Relaxed structures from a DFT study of Cu substituting for Al at the (112)[1-10] symmetric tilt grain boundary in θ-CuAl2

They can include metastable forms and reference structures, such as a clean host or a free molecule. Learned potentials proposed many of the starting structures, and made any amorphous part.

A slab (91 Al and 47 Cu atoms), relaxed in r2SCAN with the first 26 atoms held:
138
Lattice="8.4873 4.8752 0 0 9.7504 0 0 0 36.73" pbc="T T F"
Al 4.653 9.861 16.33
Cu 5.326 12.283 16.344
Cu 1.134 2.365 16.442
Cu 1.128 7.278 16.404
Cu 5.34 7.372 16.353
Al 7.498 8.501 16.944
Al 7.402 13.268 17.236
Al 3.289 3.054 17.622
Al 3.202 7.982 17.62
Al 0.022 5.878 18.091
Al 8.321 5.877 18.073
Cu 2.542 5.522 18.235
Cu 2.274 10.495 18.33
Al 5.314 6.227 18.544
Cu 5.461 8.673 18.502
Al 5.428 11.358 18.605
Al 1.071 3.484 19.176
Al 1.094 8.432 19.334
Cu 7.394 7.242 19.864
Cu 7.496 12.094 19.878
Cu 3.29 2.313 19.969
Cu 3.291 7.186 19.957
Al 6.75 4.679 20.083
Al 3.899 9.619 20.14
Al 6.899 9.654 20.135
Al 3.986 4.658 20.159
Al 3.206 8.316 6.544
Al 3.2 3.481 6.978
Cu 3.199 6.043 7.181
Al 7.556 6.231 7.545
Al 7.324 11.103 7.536
Al 1.128 4.963 7.658
Al 5.259 4.969 7.692
Cu 1.133 7.436 7.792
Cu 5.27 7.443 7.806
Cu 1.137 2.539 7.92
Cu 5.264 12.294 7.93
Al 1.752 9.946 7.958
Al 4.643 9.95 7.976
Al 7.391 8.65 8.603
Al 7.491 13.519 8.595
Al 3.203 7.394 9.35
Al 3.205 2.4 9.47
Cu 1.094 3.789 10.005
Cu 5.312 3.795 10.025
Al 0.333 6.221 10.021
Al 6.064 6.237 10.046
Cu 1.068 8.615 10.01
Cu 5.325 8.626 10.04
Al 0.315 1.347 10.064
Al 6.085 11.108 10.08
Al 3.201 5.055 10.681
Al 3.194 9.833 10.71
Al 7.441 8.58 11.435
Al 7.438 13.452 11.435
Al 1.838 2.514 12.097
Cu 1.076 4.947 12.102
Cu 5.317 4.961 12.131
Al 1.841 7.389 12.088
Al 4.542 7.404 12.113
Cu 1.064 9.821 12.106
Cu 5.322 9.841 12.146
Al 4.558 12.284 12.12
Al 7.44 6.228 12.746
Al 7.441 11.099 12.754
Al 3.196 4.882 13.524
Al 3.192 9.728 13.518
Cu 1.066 1.268 14.182
Al 0.257 3.646 14.151
Al 6.097 3.705 14.21
Cu 1.06 6.145 14.174
Cu 5.324 6.172 14.212
Al 0.271 8.526 14.165
Al 6.088 8.587 14.226
Cu 5.315 11.037 14.229
Al 3.188 2.525 14.852
Al 3.193 7.405 14.863
Al 7.441 5.953 15.543
Al 7.452 10.952 15.559
Al 1.781 4.774 16.071
Al 1.818 9.681 16.084
Al 4.602 4.946 16.242
Al 1.136 1.108 20.706
Al 1.179 5.894 20.698
Al 5.375 7.286 21.396
Al 5.402 12.127 21.383
Cu 7.504 6.043 22.049
Al 2.456 3.543 22.134
Cu 3.271 6.017 22.137
Al 2.478 8.413 22.126
Al 8.294 8.428 22.103
Cu 3.262 10.907 22.142
Cu 7.546 10.926 22.108
Al 8.302 13.328 22.076
Al 5.391 4.731 22.741
Al 5.403 9.608 22.722
Al 1.129 1.245 23.544
Al 1.145 6.108 23.564
Cu 7.515 4.849 24.139
Al 4.017 2.397 24.233
Cu 3.231 4.819 24.215
Al 4.021 7.272 24.238
Al 6.763 7.276 24.192
Cu 3.226 9.693 24.192
Cu 7.538 9.704 24.195
Al 6.749 12.145 24.167
Al 1.121 3.57 24.935
Al 1.132 8.452 24.894
Al 5.345 9.784 25.401
Al 5.347 4.955 25.493
Cu 7.509 13.357 26.21
Cu 3.229 3.632 26.33
Al 2.454 6.105 26.308
Al 8.34 6.105 26.266
Cu 3.23 8.507 26.324
Cu 7.494 8.477 26.331
Al 2.526 10.97 26.318
Al 8.169 10.938 26.411
Al 5.335 7.34 27.028
Al 5.331 12.207 26.953
Cu 6.051 9.991 27.622
Al 1.057 8.561 27.739
Al 1.121 3.61 27.781
Al 6.447 4.979 27.85
Al 3.583 4.833 28.517
Cu 7.42 7.224 28.548
Cu 3.3 2.398 28.587
Cu 3.316 7.269 28.566
Al 3.476 9.694 28.57
Cu 7.407 12.227 28.578
Al 1.173 6.152 28.866
Al 1.111 1.216 28.983
Al 7.633 9.568 29.446
Cu 5.407 8.546 29.507
Cu 5.424 3.73 29.669
Al 5.373 11.096 29.779
Al 5.382 6.221 29.98
Al 7.704 4.634 30.145

A slab (91 Al and 47 Cu atoms), relaxed in r2SCAN with the first 26 atoms held:
138
Lattice="8.4873 4.8752 0 0 9.7504 0 0 0 36.73" pbc="T T F"
Al 4.653 9.861 16.33
Cu 5.326 12.283 16.344
Cu 1.134 2.365 16.442
Cu 1.128 7.278 16.404
Cu 5.34 7.372 16.353
Al 7.498 8.501 16.944
Al 7.402 13.268 17.236
Al 3.289 3.054 17.622
Al 3.202 7.982 17.62
Al 0.022 5.878 18.091
Al 8.321 5.877 18.073
Cu 2.542 5.522 18.235
Cu 2.274 10.495 18.33
Al 5.314 6.227 18.544
Cu 5.461 8.673 18.502
Al 5.428 11.358 18.605
Al 1.071 3.484 19.176
Al 1.094 8.432 19.334
Cu 7.394 7.242 19.864
Cu 7.496 12.094 19.878
Cu 3.29 2.313 19.969
Cu 3.291 7.186 19.957
Al 6.75 4.679 20.083
Al 3.899 9.619 20.14
Al 6.899 9.654 20.135
Al 3.986 4.658 20.159
Al 3.205 8.315 6.543
Al 3.2 3.48 6.974
Cu 3.198 6.042 7.177
Al 7.555 6.23 7.543
Al 7.323 11.102 7.538
Al 1.129 4.962 7.66
Al 5.258 4.968 7.691
Cu 1.133 7.435 7.791
Cu 5.269 7.442 7.806
Cu 1.137 2.538 7.92
Cu 5.264 12.294 7.93
Al 1.749 9.945 7.955
Al 4.641 9.95 7.976
Al 7.39 8.648 8.604
Al 7.491 13.518 8.594
Al 3.203 7.392 9.349
Al 3.204 2.4 9.469
Cu 1.093 3.788 10.005
Cu 5.312 3.795 10.024
Al 0.333 6.221 10.022
Al 6.065 6.237 10.045
Cu 1.068 8.615 10.009
Cu 5.325 8.626 10.04
Al 0.316 1.346 10.062
Al 6.084 11.109 10.08
Al 3.201 5.055 10.682
Al 3.194 9.832 10.709
Al 7.44 8.58 11.436
Al 7.438 13.452 11.434
Al 1.839 2.514 12.096
Cu 1.076 4.947 12.103
Cu 5.317 4.961 12.131
Al 1.842 7.389 12.087
Al 4.542 7.404 12.112
Cu 1.065 9.821 12.105
Cu 5.322 9.841 12.146
Al 4.559 12.284 12.119
Al 7.44 6.227 12.747
Al 7.441 11.099 12.753
Al 3.196 4.882 13.524
Al 3.191 9.728 13.518
Al 0.257 3.646 14.149
Cu 1.066 1.27 14.181
Al 6.098 3.705 14.21
Cu 1.06 6.145 14.175
Cu 5.324 6.173 14.212
Al 0.272 8.527 14.164
Al 6.087 8.587 14.225
Cu 5.315 11.038 14.229
Al 3.188 2.526 14.853
Al 3.193 7.407 14.863
Al 7.442 5.951 15.543
Al 7.452 10.95 15.559
Al 1.779 4.774 16.072
Al 1.82 9.682 16.082
Al 4.602 4.946 16.241
Al 1.135 1.107 20.707
Al 1.179 5.895 20.695
Al 5.374 7.285 21.395
Al 5.401 12.129 21.38
Cu 7.502 6.041 22.05
Al 2.465 3.542 22.137
Cu 3.27 6.016 22.137
Al 2.482 8.415 22.127
Al 8.301 8.424 22.101
Cu 3.263 10.905 22.14
Cu 7.546 10.932 22.109
Al 8.305 13.333 22.075
Al 5.404 9.606 22.721
Al 5.387 4.729 22.75
Al 1.138 1.236 23.541
Al 1.161 6.112 23.56
Cu 7.518 4.851 24.138
Cu 3.246 4.811 24.219
Al 4.032 7.271 24.217
Al 6.77 7.277 24.206
Cu 3.258 9.701 24.195
Cu 7.563 9.696 24.177
Al 6.724 12.151 24.166
Al 3.99 2.394 24.251
Al 1.156 3.55 24.927
Al 1.163 8.482 24.902
Al 5.447 9.8 25.406
Al 5.357 4.946 25.52
Cu 7.526 13.353 26.2
Al 2.514 6.109 26.305
Al 8.38 6.109 26.253
Cu 3.262 8.483 26.305
Cu 7.528 8.512 26.325
Al 8.291 10.997 26.256
Cu 3.244 3.63 26.359
Al 2.602 10.918 26.436
Al 5.362 7.33 27.024
Al 5.407 12.206 26.998
Cu 4.702 9.959 27.619
Al 1.086 8.646 27.743
Al 1.128 3.584 27.807
Al 6.531 4.977 27.874
Al 3.527 4.835 28.545
Al 7.232 9.749 28.52
Cu 3.327 2.329 28.614
Cu 7.382 7.241 28.553
Cu 3.295 7.332 28.55
Cu 7.456 12.328 28.598
Al 1.112 6.151 28.75
Al 1.002 1.274 29.105
Cu 5.338 8.571 29.534
Al 3.102 9.61 29.465
Cu 5.397 3.742 29.648
Al 5.373 11.11 29.797
Al 5.365 6.234 29.943
Al 7.636 4.651 30.264

A slab (92 Al and 46 Cu atoms), relaxed in r2SCAN with the first 26 atoms held:
138
Lattice="8.4873 4.8752 0 0 9.7504 0 0 0 36.73" pbc="T T F"
Al 4.653 9.861 16.33
Cu 5.326 12.283 16.344
Cu 1.134 2.365 16.442
Cu 1.128 7.278 16.404
Cu 5.34 7.372 16.353
Al 7.498 8.501 16.944
Al 7.402 13.268 17.236
Al 3.289 3.054 17.622
Al 3.202 7.982 17.62
Al 0.022 5.878 18.091
Al 8.321 5.877 18.073
Cu 2.542 5.522 18.235
Cu 2.274 10.495 18.33
Al 5.314 6.227 18.544
Cu 5.461 8.673 18.502
Al 5.428 11.358 18.605
Al 1.071 3.484 19.176
Al 1.094 8.432 19.334
Cu 7.394 7.242 19.864
Cu 7.496 12.094 19.878
Cu 3.29 2.313 19.969
Cu 3.291 7.186 19.957
Al 6.75 4.679 20.083
Al 3.899 9.619 20.14
Al 6.899 9.654 20.135
Al 3.986 4.658 20.159
Al 3.204 8.312 6.543
Al 3.198 3.478 6.976
Cu 3.197 6.04 7.175
Al 7.553 6.228 7.543
Al 7.322 11.1 7.54
Al 1.127 4.96 7.66
Al 5.257 4.966 7.692
Cu 1.131 7.433 7.792
Cu 5.268 7.44 7.807
Cu 1.136 2.536 7.921
Cu 5.262 12.292 7.931
Al 1.746 9.942 7.955
Al 4.638 9.947 7.978
Al 7.389 8.646 8.604
Al 7.49 13.517 8.595
Al 3.201 7.388 9.35
Al 3.203 2.398 9.471
Cu 1.092 3.787 10.006
Cu 5.311 3.793 10.025
Al 0.332 6.219 10.023
Al 6.063 6.235 10.046
Cu 1.067 8.613 10.01
Cu 5.323 8.623 10.041
Al 0.315 1.344 10.063
Al 6.083 11.107 10.081
Al 3.2 5.053 10.684
Al 3.193 9.83 10.71
Al 7.439 8.578 11.436
Al 7.437 13.451 11.435
Al 1.837 2.512 12.097
Cu 1.074 4.944 12.104
Cu 5.317 4.959 12.132
Al 1.841 7.387 12.088
Al 4.541 7.402 12.114
Cu 1.064 9.819 12.107
Cu 5.32 9.839 12.147
Al 4.558 12.282 12.12
Al 7.439 6.226 12.747
Al 7.439 11.098 12.753
Al 3.195 4.883 13.524
Al 3.19 9.727 13.52
Cu 1.065 1.268 14.182
Al 0.256 3.645 14.152
Al 6.098 3.704 14.209
Cu 1.058 6.144 14.176
Cu 5.324 6.172 14.213
Al 0.271 8.526 14.166
Al 6.087 8.586 14.226
Cu 5.314 11.036 14.23
Al 3.188 2.526 14.852
Al 3.193 7.404 14.864
Al 7.441 5.948 15.545
Al 7.451 10.952 15.56
Al 1.781 4.774 16.072
Al 1.817 9.681 16.084
Al 4.6 4.947 16.241
Al 1.134 1.109 20.706
Al 1.177 5.894 20.698
Al 5.375 7.29 21.394
Al 5.404 12.122 21.384
Cu 7.505 6.041 22.047
Al 2.461 3.541 22.14
Cu 3.271 6.012 22.133
Al 2.486 8.413 22.122
Al 8.296 8.426 22.112
Cu 3.264 10.909 22.128
Cu 7.545 10.923 22.121
Al 8.308 13.328 22.068
Al 5.391 4.732 22.738
Al 5.41 9.606 22.739
Al 1.139 1.239 23.544
Al 1.159 6.095 23.563
Cu 7.518 4.838 24.128
Al 4.007 2.39 24.238
Cu 3.243 4.803 24.22
Al 4.056 7.259 24.19
Al 6.79 7.27 24.215
Cu 3.277 9.703 24.167
Cu 7.553 9.689 24.206
Al 6.743 12.142 24.176
Al 1.155 8.479 24.876
Al 1.152 3.552 24.951
Al 5.365 4.92 25.485
Al 5.443 9.79 25.486
Cu 3.262 8.465 26.228
Cu 7.539 13.349 26.211
Al 2.515 6.102 26.309
Al 8.319 6.093 26.269
Al 2.477 10.964 26.292
Al 8.28 10.982 26.302
Cu 3.269 3.625 26.374
Cu 7.529 8.503 26.369
Al 5.377 7.279 27.002
Al 5.43 12.156 26.994
Al 1.149 8.673 27.742
Al 1.154 3.59 27.846
Al 6.467 4.956 27.852
Al 4.348 9.828 27.855
Cu 3.378 2.315 28.581
Al 3.554 4.867 28.57
Cu 7.43 7.19 28.587
Cu 3.324 7.432 28.576
Al 7.245 9.742 28.568
Cu 7.474 12.308 28.579
Al 1.154 6.167 28.77
Al 1.16 1.243 29.098
Cu 5.429 3.726 29.657
Cu 5.372 8.602 29.666
Al 5.428 6.23 29.971
Al 5.375 11.104 29.978
Al 7.732 4.637 30.152
Al 3.073 9.516 30.159

A slab (91 Al and 47 Cu atoms), relaxed in r2SCAN with the first 26 atoms held:
138
Lattice="8.4873 4.8752 0 0 9.7504 0 0 0 36.73" pbc="T T F"
Al 4.653 9.861 16.33
Cu 5.326 12.283 16.344
Cu 1.134 2.365 16.442
Cu 1.128 7.278 16.404
Cu 5.34 7.372 16.353
Al 7.498 8.501 16.944
Al 7.402 13.268 17.236
Al 3.289 3.054 17.622
Al 3.202 7.982 17.62
Al 0.022 5.878 18.091
Al 8.321 5.877 18.073
Cu 2.542 5.522 18.235
Cu 2.274 10.495 18.33
Al 5.314 6.227 18.544
Cu 5.461 8.673 18.502
Al 5.428 11.358 18.605
Al 1.071 3.484 19.176
Al 1.094 8.432 19.334
Cu 7.394 7.242 19.864
Cu 7.496 12.094 19.878
Cu 3.29 2.313 19.969
Cu 3.291 7.186 19.957
Al 6.75 4.679 20.083
Al 3.899 9.619 20.14
Al 6.899 9.654 20.135
Al 3.986 4.658 20.159
Al 3.203 8.313 6.542
Al 3.199 3.479 6.972
Cu 3.196 6.041 7.175
Al 7.554 6.228 7.542
Al 7.321 11.099 7.537
Al 1.127 4.96 7.658
Al 5.256 4.967 7.692
Cu 1.131 7.434 7.79
Cu 5.269 7.442 7.804
Cu 1.136 2.537 7.918
Cu 5.262 12.293 7.929
Al 1.748 9.944 7.953
Al 4.641 9.947 7.976
Al 7.389 8.646 8.604
Al 7.49 13.517 8.593
Al 3.202 7.39 9.348
Al 3.203 2.399 9.468
Cu 1.092 3.788 10.003
Cu 5.311 3.794 10.023
Al 0.333 6.22 10.021
Al 6.063 6.236 10.045
Cu 1.068 8.614 10.008
Cu 5.324 8.625 10.04
Al 0.315 1.347 10.061
Al 6.083 11.107 10.08
Al 3.2 5.055 10.681
Al 3.194 9.831 10.708
Al 7.44 8.578 11.436
Al 7.437 13.452 11.433
Al 1.838 2.513 12.094
Cu 1.074 4.945 12.102
Cu 5.316 4.961 12.13
Al 1.841 7.388 12.087
Al 4.54 7.403 12.113
Cu 1.065 9.82 12.104
Cu 5.321 9.841 12.146
Al 4.557 12.284 12.119
Al 7.439 6.226 12.746
Al 7.44 11.1 12.753
Al 3.195 4.881 13.523
Al 3.191 9.727 13.518
Al 0.256 3.644 14.15
Cu 1.067 1.267 14.18
Al 6.099 3.705 14.209
Cu 1.059 6.144 14.174
Cu 5.323 6.171 14.213
Al 0.271 8.526 14.162
Al 6.086 8.586 14.225
Cu 5.314 11.037 14.23
Al 3.188 2.527 14.854
Al 3.191 7.404 14.862
Al 7.442 5.954 15.541
Al 7.452 10.951 15.559
Al 1.78 4.773 16.07
Al 1.815 9.681 16.085
Al 4.601 4.947 16.244
Al 1.137 1.102 20.706
Al 1.185 5.896 20.692
Al 5.38 7.292 21.399
Al 5.399 12.14 21.376
Al 2.475 3.548 22.138
Cu 3.282 6.018 22.129
Cu 7.506 6.035 22.06
Al 2.477 8.415 22.131
Al 8.31 8.429 22.072
Cu 3.265 10.909 22.145
Cu 7.548 10.944 22.089
Al 8.3 13.337 22.087
Al 5.392 9.628 22.734
Al 5.403 4.73 22.785
Al 1.133 1.227 23.544
Al 1.172 6.132 23.542
Al 6.723 7.268 24.129
Cu 7.536 9.731 24.121
Al 4.041 2.389 24.233
Cu 3.293 4.823 24.208
Cu 7.518 4.843 24.183
Al 4.005 7.274 24.246
Cu 3.237 9.695 24.194
Al 6.764 12.166 24.197
Al 1.197 3.588 24.849
Al 1.125 8.475 24.929
Al 5.354 9.788 25.487
Al 5.405 4.931 25.644
Cu 7.544 8.49 26.11
Al 8.374 11.015 26.215
Cu 3.305 3.634 26.333
Al 2.56 6.074 26.322
Al 8.283 6.103 26.273
Cu 3.216 8.528 26.321
Al 2.523 10.986 26.322
Cu 7.488 13.411 26.324
Al 5.328 7.306 26.999
Al 5.358 12.112 26.978
Al 1.137 3.662 27.664
Al 1.123 8.541 27.824
Al 6.589 9.818 27.843
Cu 7.476 7.455 28.288
Cu 3.264 7.273 28.521
Al 3.594 9.69 28.54
Cu 7.424 12.104 28.474
Cu 3.306 2.366 28.552
Al 3.447 4.825 28.643
Al 7.296 4.876 28.607
Al 1.069 6.073 28.936
Al 1.107 1.315 29.082
Cu 5.371 6.142 29.319
Cu 5.39 3.61 29.357
Cu 5.505 8.532 29.612
Al 5.468 11.044 29.906
Al 7.804 9.417 30.247
Al 7.337 6.801 30.676

A slab (92 Al and 46 Cu atoms), relaxed in r2SCAN with the first 26 atoms held:
138
Lattice="8.4873 4.8752 0 0 9.7504 0 0 0 36.73" pbc="T T F"
Al 4.653 9.861 16.33
Cu 5.326 12.283 16.344
Cu 1.134 2.365 16.442
Cu 1.128 7.278 16.404
Cu 5.34 7.372 16.353
Al 7.498 8.501 16.944
Al 7.402 13.268 17.236
Al 3.289 3.054 17.622
Al 3.202 7.982 17.62
Al 0.022 5.878 18.091
Al 8.321 5.877 18.073
Cu 2.542 5.522 18.235
Cu 2.274 10.495 18.33
Al 5.314 6.227 18.544
Cu 5.461 8.673 18.502
Al 5.428 11.358 18.605
Al 1.071 3.484 19.176
Al 1.094 8.432 19.334
Cu 7.394 7.242 19.864
Cu 7.496 12.094 19.878
Cu 3.29 2.313 19.969
Cu 3.291 7.186 19.957
Al 6.75 4.679 20.083
Al 3.899 9.619 20.14
Al 6.899 9.654 20.135
Al 3.986 4.658 20.159
Al 3.204 8.313 6.542
Al 3.199 3.478 6.973
Cu 3.197 6.04 7.176
Al 7.555 6.228 7.542
Al 7.322 11.099 7.537
Al 1.127 4.96 7.658
Al 5.257 4.967 7.691
Cu 1.132 7.433 7.791
Cu 5.269 7.441 7.804
Cu 1.136 2.537 7.918
Cu 5.262 12.292 7.93
Al 1.749 9.944 7.954
Al 4.642 9.947 7.975
Al 7.39 8.646 8.603
Al 7.491 13.516 8.594
Al 3.203 7.389 9.349
Al 3.203 2.399 9.468
Cu 1.093 3.788 10.003
Cu 5.312 3.794 10.023
Al 0.333 6.22 10.021
Al 6.064 6.236 10.045
Cu 1.069 8.613 10.008
Cu 5.325 8.624 10.04
Al 0.316 1.346 10.061
Al 6.084 11.107 10.08
Al 3.201 5.054 10.681
Al 3.195 9.831 10.708
Al 7.44 8.577 11.436
Al 7.438 13.452 11.433
Al 1.838 2.513 12.094
Cu 1.074 4.945 12.102
Cu 5.317 4.96 12.13
Al 1.842 7.387 12.088
Al 4.542 7.403 12.113
Cu 1.066 9.82 12.104
Cu 5.322 9.84 12.146
Al 4.558 12.284 12.119
Al 7.44 6.225 12.746
Al 7.44 11.1 12.753
Al 3.195 4.881 13.522
Al 3.192 9.726 13.518
Cu 1.067 1.267 14.18
Al 0.257 3.644 14.15
Al 6.098 3.705 14.21
Cu 1.058 6.144 14.174
Cu 5.324 6.171 14.214
Al 0.271 8.526 14.163
Al 6.087 8.586 14.226
Cu 5.314 11.036 14.23
Al 3.188 2.527 14.852
Al 3.191 7.403 14.862
Al 7.442 5.955 15.541
Al 7.452 10.951 15.559
Al 1.781 4.774 16.07
Al 1.816 9.681 16.085
Al 4.6 4.947 16.244
Al 1.139 1.104 20.707
Al 1.184 5.898 20.691
Al 5.378 7.287 21.4
Al 5.4 12.138 21.38
Al 2.475 3.547 22.139
Cu 3.278 6.013 22.13
Cu 7.506 6.033 22.057
Al 2.479 8.414 22.13
Al 8.31 8.426 22.076
Cu 3.264 10.908 22.145
Cu 7.547 10.941 22.09
Al 8.302 13.333 22.086
Al 5.391 9.622 22.731
Al 5.399 4.73 22.785
Al 1.131 1.222 23.544
Al 1.168 6.127 23.54
Al 6.725 7.261 24.131
Cu 7.537 9.725 24.127
Al 4.033 2.388 24.236
Cu 3.286 4.82 24.216
Cu 7.52 4.835 24.178
Al 4.005 7.273 24.239
Cu 3.236 9.691 24.197
Al 6.765 12.161 24.197
Al 1.19 3.578 24.853
Al 1.128 8.467 24.933
Al 5.352 9.788 25.475
Al 5.41 4.915 25.626
Cu 7.535 8.482 26.122
Al 8.378 11.006 26.222
Cu 3.299 3.631 26.347
Al 2.581 6.077 26.332
Al 8.283 6.1 26.262
Cu 3.221 8.522 26.333
Al 2.518 10.979 26.319
Cu 7.494 13.397 26.326
Al 5.34 7.289 26.946
Al 5.363 12.111 26.961
Al 1.092 3.637 27.665
Al 1.126 8.535 27.829
Al 6.551 9.813 27.833
Cu 7.425 7.421 28.308
Al 3.56 9.68 28.547
Cu 7.399 12.094 28.513
Cu 3.312 2.353 28.559
Al 3.354 4.786 28.634
Al 7.31 4.879 28.566
Cu 3.307 7.248 28.55
Al 1.063 6.08 28.903
Al 1.11 1.304 29.077
Cu 5.368 3.679 29.34
Cu 5.482 8.559 29.627
Al 5.304 6.166 29.727
Al 5.394 11.092 29.883
Al 7.716 9.609 30.274
Al 7.572 6.996 30.784
